Relaxed point defects in Mg2NaGaTe4 (Pnma)

Each is one defect in a periodic cell, named by the atoms that it adds and removes. Nearby atoms may have rearranged, and its site needn't be the most stable one. Unless it was free, the lattice is the bulk crystal's, which may come from another functional.

Na in place of one Mg atom (Ga16Mg31Na17Te64, charge -1), relaxed in r2SCAN+rVV10:
128
Lattice="0 -9.3924 -14.7331 0 9.3924 -14.7331 15.4636 -9.3924 0" pbc="T T T"
Mg 2.339 0.001 -26.991
Na 6.048 -2.322 -26.58
Na 9.404 -7.042 -24.992
Mg 13.091 -9.386 -24.632
Te 14.582 -11.73 -24.298
Te 6.393 -7.028 -24.344
Te 2.73 -4.486 -24.181
Te 2.74 -0.191 -24.202
Te 10.464 -9.585 -23.692
Te 10.469 -4.491 -23.703
Te 6.847 -2.335 -23.579
Te 14.119 -7.037 -23.54
Mg 5.355 -4.678 -23.266
Ga 1.577 -2.326 -23.29
Mg 5.366 0.029 -23.301
Na 1.67 2.363 -22.907
Na 13.799 -11.721 -21.29
Mg 10.093 -9.377 -20.928
Ga 13.886 -7.026 -20.926
Mg 10.102 -4.684 -20.933
Te 1.346 -2.324 -20.672
Te 8.613 -7.027 -20.618
Te 4.986 -4.88 -20.496
Te 5.019 0.221 -20.526
Te 12.718 -9.17 -20.017
Te 12.723 -4.88 -20.006
Te 9.063 -2.334 -19.861
Te 0.865 2.374 -19.893
Ga 6.159 -7.026 -19.599
Mg 2.384 0.04 -19.628
Ga 6.177 2.356 -19.582
Mg 2.382 4.712 -19.612
Mg 2.366 -4.658 -19.533
Na 6.046 -2.326 -19.216
Na 9.4 -7.027 -17.609
Mg 13.096 -14.068 -17.243
Ga 9.288 -11.723 -17.227
Mg 13.082 -9.387 -17.248
Mg 13.087 -4.678 -17.234
Ga 9.287 -2.322 -17.239
Te 14.582 -11.714 -17.031
Te 6.387 -7.024 -16.987
Te 6.419 2.364 -16.963
Te 14.574 -2.331 -16.936
Te 2.751 -0.107 -16.877
Te 2.7 -9.528 -16.782
Te 2.707 -4.409 -16.776
Te 2.727 4.919 -16.831
Te 10.461 -13.864 -16.324
Te 10.456 -9.578 -16.325
Te 10.453 -4.469 -16.331
Te 10.454 -0.179 -16.337
Te 14.102 -16.431 -16.162
Te 6.838 -11.717 -16.209
Te 14.111 -7.036 -16.153
Te 6.845 -2.315 -16.226
Mg 5.343 -9.365 -15.889
Mg 5.356 -4.674 -15.879
Ga 1.545 -2.211 -15.914
Mg 5.353 0.024 -15.893
Mg 5.353 4.716 -15.912
Ga 1.568 7.07 -15.927
Na 1.655 2.382 -15.498
Na 1.649 -6.964 -15.411
Na 13.718 -11.743 -14.024
Na 13.773 -2.328 -13.941
Mg 10.076 -4.695 -13.558
Mg 10.014 -0.016 -13.57
Ga 13.863 -16.525 -13.531
Mg 10.108 -14.083 -13.548
Mg 10.11 -9.381 -13.548
Ga 13.88 -7.029 -13.531
Te 1.191 -2.076 -13.369
Te 8.631 -7.056 -13.26
Te 8.593 2.37 -13.254
Te 1.314 7.039 -13.314
Te 5.009 -4.887 -13.165
Te 4.995 -9.18 -13.128
Te 4.997 0.213 -13.118
Te 4.996 4.518 -13.139
Te 12.732 -14.319 -12.661
Te 12.734 -9.189 -12.636
Te 12.709 -4.875 -12.643
Te 12.61 0.153 -12.648
Te 9.059 -11.734 -12.481
Te 0.748 -7.171 -12.459
Te 9 -2.363 -12.476
Te 0.852 2.432 -12.489
Ga 6.157 -6.99 -12.274
Na 2.166 -4.606 -12.275
Mg 2.355 0.097 -12.208
Ga 6.152 2.365 -12.232
Mg 2.373 4.734 -12.218
Na 5.983 -2.389 -11.81
Na 9.409 -7.041 -10.27
Mg 13.107 -14.068 -9.898
Ga 9.297 -11.734 -9.861
Mg 13.12 -9.425 -9.87
Mg 13.094 -4.686 -9.875
Ga 9.282 -2.334 -9.861
Te 6.41 -7.025 -9.64
Te 14.617 -11.75 -9.547
Te 2.769 -4.496 -9.364
Te 2.718 -0.187 -9.43
Te 10.477 -9.588 -8.969
Te 10.459 -4.486 -8.968
Te 14.121 -7.045 -8.797
Te 6.85 -2.333 -8.817
Mg 5.364 -4.696 -8.506
Ga 1.62 -2.378 -8.501
Mg 5.344 0.008 -8.543
Na 1.671 2.359 -8.155
Na 13.813 -11.738 -6.565
Mg 10.108 -9.38 -6.202
Ga 13.899 -7.033 -6.177
Mg 10.1 -4.687 -6.199
Te 8.624 -7.036 -5.882
Te 1.334 -2.307 -5.879
Te 4.996 0.218 -5.764
Te 5.036 -4.881 -5.726
Te 12.736 -9.188 -5.284
Te 12.726 -4.884 -5.284
Te 0.883 2.383 -5.155
Te 9.063 -2.337 -5.115
Mg 2.371 0.038 -4.825
Na 6.053 -2.323 -4.473
Na 9.416 -7.019 -2.887
Mg 13.087 -9.376 -2.512
